Relaxed structures: P31c Si3N4(10-10) on Pmmm KAuO2(001)

2 cells of Si3N4(10-10) on 8 of KAuO2(001), with [1-21-3] along [110]; the film is strained by +1.8% and −3.8% in the plane and +0.8% along its normal. The learned potential PET-MAD placed the film on the substrate, for up to three pairs of terminations. DFT then relaxed up to 6 Å on each side of the interface, with the rest of the substrate held and the rest of the film rigid, and the same atoms of each slab alone.

The interface (32 Au, 32 K, 96 N, 64 O and 72 Si atoms), relaxed in r2SCAN+rVV10:
296
Lattice="-6.0499 -7.0389 0 9.0749 -3.5194 0 0 0 57.6" pbc="T T F"
K -0.008 -7.035 7.277
K 6.042 -7.035 7.277
K 3.017 -3.516 7.277
K 9.067 -3.516 7.277
O 1.508 -8.793 8.501
O 4.532 -8.796 8.502
O -1.517 -5.273 8.501
O 1.508 -5.277 8.502
O 4.533 -5.273 8.501
O 7.557 -5.277 8.502
O 1.508 -1.754 8.501
O 4.533 -1.757 8.502
Au -0.004 -8.849 9.829
Au 3.021 -8.74 9.829
Au -3.029 -5.329 9.829
Au 3.021 -5.329 9.829
Au -0.004 -5.22 9.829
Au 6.045 -5.22 9.829
Au -0.004 -1.81 9.829
Au 3.021 -1.701 9.829
O 1.508 -8.798 11.161
O 4.533 -8.798 11.161
O -1.517 -5.279 11.161
O 1.508 -5.278 11.161
O 4.533 -5.279 11.161
O 7.558 -5.278 11.161
O 1.508 -1.759 11.161
O 4.533 -1.759 11.161
K -3.025 -7.039 12.732
K 0 -7.039 12.732
K 3.025 -7.039 12.732
K -3.025 -3.519 12.732
K 0 -3.519 12.732
K 3.025 -3.519 12.732
K 6.05 -3.519 12.732
K 0 0 12.732
O 1.512 -8.799 14.299
O -4.537 -5.279 14.299
O -1.512 -5.279 14.299
O 1.512 -5.279 14.299
O 4.537 -5.279 14.299
O -1.512 -1.76 14.299
O 1.512 -1.76 14.299
O 4.537 -1.76 14.299
Au 0 -8.799 15.635
Au 3.025 -8.799 15.635
Au -3.025 -5.279 15.635
Au 0 -5.279 15.635
Au 3.025 -5.279 15.635
Au 6.05 -5.279 15.635
Au 0 -1.76 15.635
Au 3.025 -1.76 15.635
O 1.512 -8.799 16.97
O -4.537 -5.279 16.97
O -1.512 -5.279 16.97
O 1.512 -5.279 16.97
O 4.537 -5.279 16.97
O -1.512 -1.76 16.97
O 1.512 -1.76 16.97
O 4.537 -1.76 16.97
K -3.025 -7.039 18.538
K 0 -7.039 18.538
K 3.025 -7.039 18.538
K -3.025 -3.519 18.538
K 0 -3.519 18.538
K 3.025 -3.519 18.538
K 6.05 -3.519 18.538
K 0 0 18.538
O 1.512 -8.799 20.105
O -4.537 -5.279 20.105
O -1.512 -5.279 20.105
O 1.512 -5.279 20.105
O 4.537 -5.279 20.105
O -1.512 -1.76 20.105
O 1.512 -1.76 20.105
O 4.537 -1.76 20.105
Au 0 -8.799 21.441
Au 3.025 -8.799 21.441
Au -3.025 -5.279 21.441
Au 0 -5.279 21.441
Au 3.025 -5.279 21.441
Au 6.05 -5.279 21.441
Au 0 -1.76 21.441
Au 3.025 -1.76 21.441
O 1.512 -8.799 22.776
O -4.537 -5.279 22.776
O -1.512 -5.279 22.776
O 1.512 -5.279 22.776
O 4.537 -5.279 22.776
O -1.512 -1.76 22.776
O 1.512 -1.76 22.776
O 4.537 -1.76 22.776
K -3.025 -7.039 24.343
K 0 -7.039 24.343
K 3.025 -7.039 24.343
K -3.025 -3.519 24.343
K 0 -3.519 24.343
K 3.025 -3.519 24.343
K 6.05 -3.519 24.343
K 0 0 24.343
O 4.667 -5.295 25.745
O 1.609 -5.21 25.747
O 1.025 -8.799 25.78
O -1.368 -1.891 25.856
O -1.473 -5.355 26.025
O 1.698 -1.615 26.128
O -4.161 -5.252 26.246
O 4.377 -2.172 26.266
Au 3.166 -5.124 27.049
Au 6.14 -5.331 27.127
Au 3.225 -8.876 27.197
Au 0.2 -5.124 27.166
Au -0.052 -9.038 27.345
Au 0.047 -1.742 27.29
Au -2.686 -5.026 27.58
Au 2.969 -1.877 27.627
O 1.591 -8.72 28.331
O 4.626 -5.134 28.366
O 1.729 -4.983 28.402
O -1.51 -1.958 28.475
O -1.067 -4.995 28.666
O 1.387 -1.524 28.751
O 4.406 -2.228 29.184
O -3.61 -4.541 29.331
K 3.14 -6.996 29.427
K 0.13 -6.953 29.745
K 8.128 -3.511 29.903
K 0.589 -3.461 30.353
Si 4.203 -2.354 30.823
Si -3.386 -4.235 30.883
N -2.673 -7.995 31.467
N 4.865 -6.278 31.454
N 1.975 -6.13 31.574
N -0.372 -8.906 31.727
N -1.918 -3.671 31.732
N 3.638 -3.724 31.699
N 0.519 -1.043 31.7
N -3.974 -5.54 31.809
Si 3.434 -5.464 31.933
Si -4.136 -7.272 31.962
N -0.611 -6.121 32.172
N 6.971 -4.364 32.162
Si -1.306 -7.604 32.434
Si 6.257 -5.848 32.373
Si 1.009 -5.951 32.929
Si -1.194 -4.697 32.898
Si 6.401 -2.927 32.874
Si -0.498 -0.71 32.986
Si -3.992 -5.341 33.53
Si 3.596 -3.542 33.464
N 1.904 -9.695 33.586
N 0.376 -4.401 33.572
N 3.315 -5.202 33.72
N -4.272 -6.995 33.787
N 3.902 -7.81 34.122
N -1.644 -7.682 34.129
N 5.922 -5.919 34.097
N -2.408 -4.963 34.113
N 5.168 -3.188 34.084
N 2.4 -2.544 34.114
N 1.086 -7.136 34.247
N -0.434 -1.872 34.295
Si 2.327 -8.356 34.562
Si 4.317 -6.233 34.636
Si 0.818 -3.083 34.564
Si -3.248 -8.01 34.662
Si -0.352 -7.318 35.195
Si 7.187 -5.572 35.2
Si -2.125 -4.925 35.795
Si 5.434 -3.164 35.779
N -0.084 -8.658 36.228
N -0.859 -6.032 36.217
N 6.69 -4.276 36.216
N -1.61 -3.381 36.247
N 2.599 -8.594 36.279
N 1.089 -3.321 36.279
N -3.32 -8.094 36.378
N 4.237 -6.326 36.363
N -3.548 -5.343 36.695
N 4.015 -3.583 36.695
Si 4.075 -7.955 36.969
Si 2.563 -2.676 36.969
Si 1.222 -8.595 37.33
Si -0.291 -3.315 37.33
Si -3.317 -6.837 37.538
Si 4.246 -5.077 37.538
Si -0.462 -6.193 37.898
Si 7.1 -4.434 37.898
N 0.99 -7.1 38.172
N -0.522 -1.821 38.172
N 1.241 -9.857 38.495
N -0.271 -4.578 38.495
N -1.915 -6.863 38.557
N 5.647 -5.103 38.557
N 3.645 -7.798 38.656
N -4.617 -6.905 38.673
N 2.945 -5.146 38.673
N 2.132 -2.519 38.656
Si 2.387 -6.687 39.105
Si 0.874 -1.408 39.105
Si 4.142 -9.075 39.691
Si 2.629 -3.796 39.691
Si 1.264 -9.714 40.221
Si -2.207 -6.588 40.239
Si 5.356 -4.829 40.239
Si -0.248 -4.435 40.221
N -3.408 -5.345 40.49
N 4.154 -3.585 40.49
N 2.855 -9.369 40.819
N 0.081 -8.637 40.835
N 2.101 -6.73 40.812
N -0.674 -5.997 40.796
N 6.888 -4.237 40.796
N 1.343 -4.09 40.819
N -1.431 -3.358 40.835
N 0.588 -1.451 40.812
N -2.651 -7.982 41.139
N 4.912 -6.222 41.139
Si 0.509 -7.075 41.409
Si -2.964 -3.949 41.388
Si 4.598 -2.189 41.388
Si -1.004 -1.796 41.409
Si 3.387 -6.434 41.94
Si 1.875 -1.154 41.94
Si 3.142 -9.326 42.525
Si 1.629 -4.046 42.525
N 3.701 -7.784 42.958
N -4.675 -6.917 42.973
N 2.887 -5.158 42.973
N 2.188 -2.505 42.958
N 0.482 -7.221 43.134
N -2.671 -4.223 43.069
N 4.891 -2.463 43.069
N -1.03 -1.942 43.134
N 1.746 -9.742 43.457
N 0.233 -4.463 43.457
Si 0.294 -8.835 43.731
Si -1.218 -3.556 43.731
Si 5.003 -7.715 44.091
Si 3.491 -2.436 44.091
Si 0.465 -5.957 44.299
Si 8.027 -4.197 44.299
Si -4.243 -7.073 44.66
Si 3.319 -5.314 44.66
N -2.791 -7.98 44.933
N 4.772 -6.22 44.933
N 1.866 -5.983 45.319
N -4.053 -5.458 45.257
N 3.51 -3.698 45.257
N 0.354 -0.704 45.319
N -0.104 -8.675 45.408
N -0.843 -6.018 45.39
N 6.719 -4.258 45.39
N -1.616 -3.395 45.408
Si -1.363 -7.565 45.832
Si 6.2 -5.805 45.832
Si -1.117 -4.684 46.432
Si 6.445 -2.925 46.432
Si 1.57 -5.731 47.048
Si -3.973 -5.39 46.967
Si 3.59 -3.63 46.967
Si 0.058 -0.452 47.048
N 1.831 -9.795 47.369
N 0.318 -4.516 47.369
N -1.64 -7.606 47.515
N -4.394 -6.968 47.491
N 5.923 -5.846 47.515
N 3.168 -5.208 47.491
N -2.398 -5.019 47.516
N 5.165 -3.26 47.516
N 4.056 -7.916 47.849
N 2.544 -2.637 47.849
Si -3.212 -8.04 48.02
N 1.16 -7.074 48.013
Si 4.35 -6.28 48.02
N -0.352 -1.795 48.013
Si 1.741 -8.639 48.734
Si -0.39 -7.305 48.695
Si 7.172 -5.545 48.695
Si 0.229 -3.36 48.734
Si -2.053 -4.862 49.195
Si 5.51 -3.102 49.195
N 0.127 -8.692 49.506
N -1.386 -3.413 49.506
Si 4.095 -8.212 49.658
Si 2.582 -2.933 49.658
N 4.335 -6.469 49.828
N -1.175 -6.25 49.82
N 6.388 -4.49 49.82
N 2.822 -1.189 49.828
N 2.731 -8.963 50.019
N 1.218 -3.684 50.019
N -3.46 -5.327 50.156
N 4.102 -3.567 50.156
Si -2.681 -6.793 50.358
Si 4.881 -5.033 50.358

The strained slab of P31c Si3N4(10-10) alone (96 N and 72 Si atoms), relaxed in r2SCAN+rVV10:
168
Lattice="-6.0499 -7.0389 0 9.0749 -3.5194 0 0 0 33.6" pbc="T T F"
Si -3.476 -4.149 7.253
Si 4.086 -2.389 7.253
N -2.734 -7.967 7.45
N 4.828 -6.207 7.45
N 1.947 -6.309 7.568
N 0.434 -1.03 7.568
N -0.453 -8.888 7.786
N -4.021 -5.582 7.765
N 3.541 -3.822 7.765
N -1.966 -3.609 7.786
Si -4.25 -7.319 7.947
Si 3.312 -5.559 7.947
N -0.655 -6.048 8.089
N 6.907 -4.288 8.088
Si -1.324 -7.497 8.408
Si 6.238 -5.737 8.408
Si 0.959 -5.99 8.857
Si -1.171 -4.66 8.905
Si 6.391 -2.9 8.905
Si -0.553 -0.711 8.857
N 1.896 -9.708 9.58
Si -3.985 -5.386 9.578
N 0.383 -4.429 9.58
Si 3.577 -3.626 9.578
N -4.277 -7.031 9.748
N 3.286 -5.271 9.748
N 3.907 -7.84 10.11
N -1.658 -7.658 10.092
N 5.904 -5.898 10.092
N -2.411 -4.966 10.095
N 5.152 -3.206 10.095
N 2.394 -2.56 10.111
N 1.048 -7.159 10.207
N -0.464 -1.88 10.207
Si 2.306 -8.36 10.537
Si 0.793 -3.081 10.537
Si -3.234 -8.025 10.642
Si 4.328 -6.265 10.642
Si -0.373 -7.322 11.175
Si 7.189 -5.562 11.175
Si -2.126 -4.924 11.78
Si 5.436 -3.164 11.779
N -0.099 -8.656 12.22
N -0.867 -6.034 12.204
N 6.695 -4.274 12.204
N -1.611 -3.376 12.22
N 2.587 -8.583 12.258
N 1.075 -3.304 12.258
N -3.32 -8.095 12.358
N 4.242 -6.336 12.358
N -3.556 -5.345 12.681
N 4.006 -3.585 12.681
Si 4.067 -7.958 12.955
Si 2.555 -2.679 12.955
Si 1.214 -8.597 13.316
Si -0.299 -3.318 13.316
Si -3.325 -6.839 13.524
Si 4.238 -5.08 13.524
Si -0.47 -6.196 13.884
Si 7.092 -4.436 13.884
N 0.982 -7.102 14.158
N -0.53 -1.823 14.158
N 1.233 -9.86 14.481
N -1.923 -6.866 14.543
N 5.639 -5.106 14.543
N -0.28 -4.581 14.481
N 3.636 -7.801 14.642
N 2.124 -2.522 14.642
N -4.625 -6.908 14.659
N 2.937 -5.148 14.659
Si 2.379 -6.69 15.091
Si 0.866 -1.411 15.091
Si 4.134 -9.078 15.677
Si 2.621 -3.798 15.677
Si 1.256 -9.717 16.207
Si -2.215 -6.591 16.225
Si 5.348 -4.831 16.225
Si -0.256 -4.438 16.207
N -3.416 -5.347 16.476
N 4.146 -3.587 16.476
N 2.847 -9.372 16.805
N 0.073 -8.64 16.821
N 2.093 -6.733 16.798
N -0.682 -6 16.782
N 6.88 -4.24 16.782
N 1.335 -4.093 16.805
N -1.44 -3.361 16.821
N 0.58 -1.454 16.798
N -2.659 -7.984 17.125
N 4.904 -6.224 17.125
Si 0.5 -7.077 17.395
Si -2.972 -3.952 17.374
Si 4.59 -2.192 17.374
Si -1.012 -1.798 17.395
Si 3.379 -6.436 17.926
Si 1.867 -1.157 17.926
Si 3.133 -9.328 18.511
Si 1.621 -4.049 18.511
N 3.692 -7.786 18.944
N 2.18 -2.507 18.944
N -4.683 -6.92 18.959
N 2.879 -5.16 18.959
N 0.474 -7.223 19.12
N -2.679 -4.225 19.056
N 4.883 -2.466 19.056
N -1.038 -1.944 19.12
N 1.738 -9.745 19.443
N 0.225 -4.465 19.443
Si 0.286 -8.838 19.717
Si -1.226 -3.559 19.717
Si 4.995 -7.717 20.078
Si 3.482 -2.438 20.078
Si 0.456 -5.96 20.285
Si 8.019 -4.2 20.285
Si -4.251 -7.076 20.646
Si 3.311 -5.316 20.646
N -2.799 -7.982 20.919
N 4.763 -6.222 20.919
N -4.061 -5.46 21.243
N 3.502 -3.701 21.243
N 1.858 -5.986 21.305
N 0.346 -0.706 21.305
N -0.112 -8.677 21.394
N -0.851 -6.021 21.376
N 6.711 -4.261 21.376
N -1.625 -3.398 21.394
Si -1.371 -7.567 21.818
Si 6.191 -5.807 21.818
Si -1.125 -4.687 22.418
Si 6.437 -2.927 22.418
Si 1.562 -5.734 23.034
Si -3.981 -5.392 22.953
Si 3.582 -3.632 22.953
Si 0.05 -0.455 23.034
N 1.823 -9.797 23.355
N 0.31 -4.518 23.355
N -1.648 -7.608 23.501
N -4.402 -6.97 23.477
N 5.915 -5.849 23.501
N 3.16 -5.21 23.477
N -2.406 -5.022 23.502
N 5.157 -3.262 23.502
N 4.048 -7.919 23.835
N 2.535 -2.64 23.835
Si -3.22 -8.042 24.006
N 1.152 -7.077 23.999
Si 4.342 -6.283 24.006
N -0.36 -1.797 23.999
Si 1.733 -8.642 24.721
Si -0.398 -7.308 24.681
Si 7.164 -5.548 24.681
Si 0.22 -3.362 24.721
Si -2.061 -4.864 25.181
Si 5.502 -3.104 25.181
N 0.119 -8.695 25.492
N -1.394 -3.416 25.492
Si 4.086 -8.215 25.644
Si 2.574 -2.936 25.644
N 4.327 -6.471 25.814
N -1.183 -6.252 25.806
N 6.379 -4.492 25.806
N 2.814 -1.192 25.814
N 2.723 -8.966 26.005
N 1.21 -3.687 26.005
N -3.468 -5.33 26.142
N 4.094 -3.57 26.142
Si -2.69 -6.795 26.344
Si 4.873 -5.036 26.344

The interface (32 Au, 32 K, 96 N, 64 O and 72 Si atoms), relaxed in r2SCAN+rVV10:
296
Lattice="-6.0499 -7.0389 0 9.0749 -3.5194 0 0 0 60.48" pbc="T T F"
K -0.008 -7.035 7.432
K 6.042 -7.035 7.432
K 3.017 -3.516 7.432
K 9.067 -3.516 7.432
O 1.508 -8.793 8.655
O 4.532 -8.796 8.656
O -1.517 -5.273 8.655
O 1.508 -5.277 8.656
O 4.533 -5.273 8.655
O 7.557 -5.277 8.656
O 1.508 -1.754 8.655
O 4.533 -1.757 8.656
Au -0.004 -8.849 9.983
Au 3.021 -8.74 9.983
Au -3.029 -5.329 9.983
Au 3.021 -5.329 9.983
Au -0.004 -5.22 9.983
Au 6.045 -5.22 9.983
Au -0.004 -1.81 9.983
Au 3.021 -1.701 9.983
O 1.508 -8.798 11.316
O 4.533 -8.798 11.316
O -1.517 -5.279 11.316
O 1.508 -5.278 11.316
O 4.533 -5.279 11.316
O 7.558 -5.278 11.316
O 1.508 -1.759 11.316
O 4.533 -1.759 11.316
K -3.025 -7.039 12.886
K 0 -7.039 12.886
K 3.025 -7.039 12.886
K -3.025 -3.519 12.886
K 0 -3.519 12.886
K 3.025 -3.519 12.886
K 6.05 -3.519 12.886
K 0 0 12.886
O 1.512 -8.799 14.454
O -4.537 -5.279 14.454
O -1.512 -5.279 14.454
O 1.512 -5.279 14.454
O 4.537 -5.279 14.454
O -1.512 -1.76 14.454
O 1.512 -1.76 14.454
O 4.537 -1.76 14.454
Au 0 -8.799 15.789
Au 3.025 -8.799 15.789
Au -3.025 -5.279 15.789
Au 0 -5.279 15.789
Au 3.025 -5.279 15.789
Au 6.05 -5.279 15.789
Au 0 -1.76 15.789
Au 3.025 -1.76 15.789
O 1.512 -8.799 17.125
O -4.537 -5.279 17.125
O -1.512 -5.279 17.125
O 1.512 -5.279 17.125
O 4.537 -5.279 17.125
O -1.512 -1.76 17.125
O 1.512 -1.76 17.125
O 4.537 -1.76 17.125
K -3.025 -7.039 18.692
K 0 -7.039 18.692
K 3.025 -7.039 18.692
K -3.025 -3.519 18.692
K 0 -3.519 18.692
K 3.025 -3.519 18.692
K 6.05 -3.519 18.692
K 0 0 18.692
O 1.512 -8.799 20.26
O -4.537 -5.279 20.26
O -1.512 -5.279 20.26
O 1.512 -5.279 20.26
O 4.537 -5.279 20.26
O -1.512 -1.76 20.26
O 1.512 -1.76 20.26
O 4.537 -1.76 20.26
Au 0 -8.799 21.595
Au 3.025 -8.799 21.595
Au -3.025 -5.279 21.595
Au 0 -5.279 21.595
Au 3.025 -5.279 21.595
Au 6.05 -5.279 21.595
Au 0 -1.76 21.595
Au 3.025 -1.76 21.595
O 1.512 -8.799 22.93
O -4.537 -5.279 22.93
O -1.512 -5.279 22.93
O 1.512 -5.279 22.93
O 4.537 -5.279 22.93
O -1.512 -1.76 22.93
O 1.512 -1.76 22.93
O 4.537 -1.76 22.93
K -3.025 -7.039 24.498
K 0 -7.039 24.498
K 3.025 -7.039 24.498
K -3.025 -3.519 24.498
K 0 -3.519 24.498
K 3.025 -3.519 24.498
K 6.05 -3.519 24.498
K 0 0 24.498
O -1.513 -8.795 26.062
O 1.514 -8.787 26.057
O 4.543 -8.79 26.055
O -1.502 -5.283 26.061
O 1.523 -5.292 26.072
O 4.545 -5.269 26.078
O 7.565 -5.271 26.076
O 1.511 -1.766 26.069
Au 3.029 -8.801 27.382
Au 0.003 -8.737 27.385
Au 0.006 -5.323 27.393
Au 6.056 -5.291 27.407
Au -3.019 -5.235 27.382
Au 3.032 -5.245 27.404
Au 3.028 -1.78 27.393
Au 0.003 -1.713 27.4
O -1.508 -8.759 28.697
O 4.543 -8.759 28.688
O 1.52 -8.741 28.689
O -1.513 -5.278 28.696
O 1.516 -5.299 28.706
O 4.545 -5.251 28.717
O 7.57 -5.245 28.716
O 1.518 -1.743 28.706
K -3.074 -7.017 30.038
K 0.019 -3.535 30.033
K 3.07 -7.025 30.081
K 6.091 -3.43 30.052
N -4.795 -6.295 32.369
N 2.799 -4.634 32.378
N 1.445 -9.86 32.615
N -0.03 -4.539 32.662
N -2.935 -3.972 32.971
N 4.617 -2.241 32.951
Si 2.904 -10.332 33.149
Si 1.41 -5.074 33.182
Si -3.964 -5.257 33.301
Si 3.605 -3.545 33.277
Si -1.342 -4.628 33.673
Si 6.208 -2.882 33.664
Si -1.487 -7.868 34.244
Si 6.086 -6.111 34.264
N -1.105 -6.179 34.588
N 6.457 -4.424 34.591
N 1.665 -5.905 34.692
N 0.149 -0.598 34.669
N -0.067 -8.679 34.85
N -1.567 -3.392 34.864
N -4.147 -5.558 34.972
N 3.404 -3.804 34.961
N -2.966 -8.146 35.174
N 4.602 -6.387 35.182
Si -4.393 -7.193 35.467
Si 3.172 -5.437 35.475
Si 7.82 -4.312 35.744
Si 0.252 -6.075 35.752
Si 4.878 -7.816 36.124
Si 3.361 -2.538 36.113
Si 0.211 -8.904 36.494
Si -1.295 -3.622 36.504
N 1.608 -9.886 36.706
N 0.098 -4.61 36.713
N 0.393 -7.271 37.025
N -1.113 -1.986 37.025
N -2.791 -4.27 37.109
N 4.766 -2.512 37.104
N 3.574 -7.914 37.233
N -4.809 -7.063 37.155
N 2.759 -5.3 37.162
N 2.06 -2.634 37.229
Si 3.011 -9.471 37.63
Si 1.502 -4.191 37.632
Si 3.258 -6.544 38.229
Si 1.745 -1.265 38.226
Si 0.378 -7.15 38.756
Si -3.093 -4.024 38.774
Si 4.47 -2.264 38.774
Si -1.134 -1.871 38.756
N -2.782 -8.06 39.025
N 4.781 -6.3 39.025
N 2.727 -9.445 39.347
N -0.048 -8.712 39.331
N 1.215 -4.166 39.347
N -1.56 -3.433 39.331
N 1.969 -6.805 39.354
N -0.805 -6.073 39.37
N 6.757 -4.313 39.37
N 0.457 -1.526 39.354
N -3.537 -5.417 39.674
N 4.026 -3.658 39.674
Si 1.135 -9.79 39.944
Si -2.338 -6.664 39.923
Si 5.225 -4.904 39.923
Si -0.378 -4.51 39.944
Si 4.014 -9.148 40.475
Si 2.501 -3.869 40.475
Si 2.256 -6.761 41.06
Si 0.743 -1.482 41.06
N 3.513 -7.872 41.508
N -4.748 -6.979 41.493
N 2.814 -5.219 41.493
N 2.001 -2.593 41.508
N -2.045 -6.938 41.605
N 5.517 -5.178 41.605
N -0.404 -4.657 41.669
N 7.159 -2.897 41.669
N 0.86 -7.178 41.992
N -0.653 -1.898 41.992
Si -0.592 -6.271 42.266
Si 6.97 -4.511 42.266
Si -3.445 -6.91 42.626
Si 4.117 -5.15 42.626
Si 1.091 -8.672 42.834
Si -0.422 -3.393 42.834
Si 3.945 -8.028 43.195
Si 2.433 -2.749 43.195
N -3.677 -5.415 43.468
N 3.886 -3.656 43.468
N 4.136 -6.413 43.792
N 2.624 -1.134 43.792
N 2.493 -8.698 43.854
N 0.98 -3.419 43.854
N -0.21 -8.74 43.97
N -1.023 -6.114 43.953
N 6.54 -4.354 43.953
N -1.722 -3.461 43.97
Si -2.28 -5.003 44.402
Si 5.282 -3.243 44.402
Si -0.526 -7.391 44.988
Si 7.037 -5.631 44.988
Si 2.201 -8.423 45.536
Si -3.403 -8.03 45.518
Si 4.159 -6.27 45.518
Si 0.688 -3.144 45.536
N 0.999 -7.18 45.787
N -0.513 -1.901 45.787
N 3.733 -7.832 46.093
N -1.812 -7.685 46.116
N -4.586 -6.953 46.132
N 5.75 -5.925 46.116
N 2.976 -5.193 46.132
N -2.567 -5.046 46.109
N 4.996 -3.286 46.109
N 2.221 -2.553 46.093
N 1.757 -9.816 46.436
N 0.244 -4.537 46.436
Si 1.444 -5.784 46.685
Si -4.159 -5.39 46.705
Si 3.404 -3.631 46.705
Si -0.069 -0.505 46.685
Si -1.28 -4.749 47.236
Si 6.282 -2.989 47.236
Si -1.53 -7.697 47.831
Si 6.032 -5.938 47.831
N -0.974 -6.135 48.217
N 6.589 -4.375 48.217
N -0.263 -8.793 48.303
N 1.75 -6.038 48.346
N -1.776 -3.514 48.303
N 0.238 -0.759 48.346
N -4.149 -5.503 48.437
N 3.414 -3.743 48.437
N -2.926 -8.137 48.75
N 4.637 -6.377 48.75
Si -4.312 -7.144 48.946
Si 3.25 -5.384 48.946
Si 0.332 -6.04 49.318
Si 7.894 -4.28 49.318
Si 4.797 -7.834 49.737
Si 3.284 -2.555 49.737
Si 0.153 -8.931 49.993
Si -1.359 -3.651 49.993
N 1.594 -9.883 50.257
N 0.081 -4.604 50.257
N 0.378 -7.287 50.475
N -1.135 -2.008 50.475
N -4.564 -6.906 50.583
N 2.998 -5.146 50.583
N -2.858 -4.129 50.776
N 4.705 -2.369 50.776
N 3.429 -7.943 50.924
N 1.917 -2.663 50.924
Si 3.085 -9.644 51.161
Si 1.573 -4.364 51.161
Si 3.236 -6.351 51.808
Si 1.724 -1.072 51.808
Si 0.52 -6.955 52.147
Si -0.992 -1.676 52.147
Si -1.579 -8.582 52.313
Si 5.984 -6.822 52.313
N 1.604 -5.71 52.453
N 0.091 -0.431 52.453
N -3.014 -8.007 52.792
N 4.548 -6.248 52.792
N -0.158 -8.108 53.048
N -1.671 -2.829 53.048

The strained slab of P31c Si3N4(10-10) alone (96 N and 72 Si atoms), relaxed in r2SCAN+rVV10:
168
Lattice="-6.0499 -7.0389 0 9.0749 -3.5194 0 0 0 34.56" pbc="T T F"
N -4.707 -6.345 6.958
N 2.856 -4.585 6.958
N 1.518 -9.788 7.204
N 0.006 -4.509 7.204
N -2.923 -3.963 7.56
N 4.639 -2.204 7.56
Si 2.956 -10.339 7.694
Si 1.443 -5.06 7.694
Si -4.016 -5.2 7.857
Si 3.546 -3.44 7.857
Si -1.297 -4.6 8.203
Si 6.265 -2.84 8.204
Si -1.447 -7.896 8.838
Si 6.116 -6.137 8.838
N -1.1 -6.196 9.081
N 6.463 -4.436 9.081
N 1.684 -5.899 9.221
N 0.171 -0.62 9.221
N -0.015 -8.667 9.424
N -1.527 -3.388 9.424
N -4.141 -5.548 9.528
N 3.421 -3.788 9.528
N -2.945 -8.142 9.732
N 4.617 -6.382 9.732
Si -4.382 -7.188 10.012
Si 3.18 -5.429 10.013
Si 0.268 -6.086 10.269
Si 7.83 -4.326 10.269
Si 4.88 -7.814 10.682
Si 3.368 -2.534 10.682
Si 0.231 -8.908 11.064
Si -1.281 -3.629 11.064
N 1.618 -9.905 11.252
N 0.106 -4.626 11.252
N 0.399 -7.266 11.572
N -1.113 -1.987 11.572
N -4.796 -7.06 11.704
N 2.766 -5.3 11.704
N -2.785 -4.27 11.66
N 4.778 -2.51 11.66
N 3.574 -7.914 11.784
N 2.061 -2.635 11.784
Si 3.018 -9.477 12.178
Si 1.506 -4.198 12.178
Si 3.26 -6.541 12.777
Si 1.748 -1.262 12.777
Si 0.381 -7.145 13.305
Si -3.09 -4.019 13.322
Si 4.472 -2.26 13.322
Si -1.132 -1.866 13.305
N -2.78 -8.055 13.574
N 4.783 -6.295 13.574
N 2.729 -9.44 13.896
N -0.046 -8.707 13.88
N 1.972 -6.8 13.903
N -0.803 -6.068 13.918
N 6.76 -4.308 13.918
N 1.217 -4.161 13.896
N -1.558 -3.428 13.88
N 0.459 -1.521 13.903
N -3.534 -5.413 14.222
N 4.028 -3.653 14.222
Si 1.137 -9.785 14.492
Si -2.335 -6.659 14.472
Si 5.227 -4.9 14.472
Si -0.375 -4.506 14.492
Si 4.016 -9.144 15.023
Si 2.503 -3.865 15.023
Si 2.258 -6.757 15.608
Si 0.745 -1.477 15.608
N -4.746 -6.975 16.041
N 2.817 -5.215 16.041
N 3.516 -7.868 16.057
N 2.003 -2.589 16.057
N -2.043 -6.933 16.153
N 5.52 -5.173 16.153
N -0.401 -4.652 16.217
N 7.161 -2.892 16.217
N 0.862 -7.173 16.54
N -0.651 -1.894 16.54
Si -0.59 -6.266 16.814
Si 6.973 -4.506 16.814
Si -3.443 -6.905 17.175
Si 4.119 -5.146 17.175
Si 1.093 -8.667 17.383
Si -0.419 -3.388 17.383
Si 3.948 -8.024 17.743
Si 2.435 -2.744 17.743
N -3.675 -5.411 18.017
N 3.888 -3.651 18.017
N 4.138 -6.408 18.34
N 2.626 -1.129 18.34
N 2.495 -8.693 18.402
N 0.982 -3.414 18.402
N -0.208 -8.735 18.518
N -1.02 -6.109 18.501
N 6.542 -4.349 18.501
N -1.72 -3.456 18.518
Si -2.278 -4.998 18.951
Si 5.284 -3.238 18.951
Si -0.523 -7.386 19.536
Si 7.039 -5.626 19.536
Si 2.203 -8.418 20.084
Si -3.401 -8.025 20.067
Si 4.162 -6.265 20.067
Si 0.691 -3.139 20.084
N 1.002 -7.175 20.335
N -0.511 -1.896 20.335
N 3.736 -7.828 20.641
N 2.223 -2.548 20.641
N -1.81 -7.68 20.664
N -4.584 -6.948 20.68
N 5.753 -5.92 20.664
N 2.978 -5.188 20.68
N -2.564 -5.041 20.657
N 4.998 -3.281 20.657
N 1.759 -9.812 20.984
N 0.247 -4.533 20.984
Si 1.446 -5.779 21.233
Si -0.067 -0.5 21.233
Si -4.157 -5.386 21.254
Si 3.406 -3.626 21.254
Si -1.278 -4.744 21.785
Si 6.285 -2.985 21.785
Si -1.528 -7.693 22.38
Si 6.035 -5.933 22.38
N -0.972 -6.13 22.766
N 6.591 -4.37 22.766
N -0.261 -8.789 22.852
N 1.752 -6.033 22.894
N -1.773 -3.509 22.852
N 0.24 -0.754 22.894
N -4.146 -5.498 22.985
N 3.416 -3.738 22.985
N -2.923 -8.132 23.298
N 4.639 -6.373 23.298
Si -4.31 -7.139 23.494
Si 3.252 -5.379 23.494
Si 0.334 -6.035 23.866
Si 7.897 -4.275 23.866
Si 4.799 -7.83 24.286
Si 3.286 -2.55 24.286
Si 0.156 -8.926 24.542
Si -1.357 -3.647 24.542
N 1.596 -9.879 24.806
N 0.084 -4.6 24.806
N 0.38 -7.283 25.024
N -1.132 -2.003 25.024
N -4.562 -6.901 25.131
N 3.001 -5.142 25.131
N -2.856 -4.125 25.324
N 4.707 -2.365 25.324
N 3.431 -7.938 25.472
N 1.919 -2.659 25.472
Si 3.087 -9.639 25.709
Si 1.575 -4.36 25.709
Si 3.239 -6.346 26.357
Si 1.726 -1.067 26.357
Si 0.522 -6.95 26.696
Si -0.99 -1.671 26.696
Si -1.576 -8.577 26.862
Si 5.986 -6.817 26.862
N 1.606 -5.706 27.002
N 0.094 -0.426 27.002
N -3.012 -8.003 27.34
N 4.55 -6.243 27.34
N -0.156 -8.103 27.596
N -1.668 -2.824 27.596
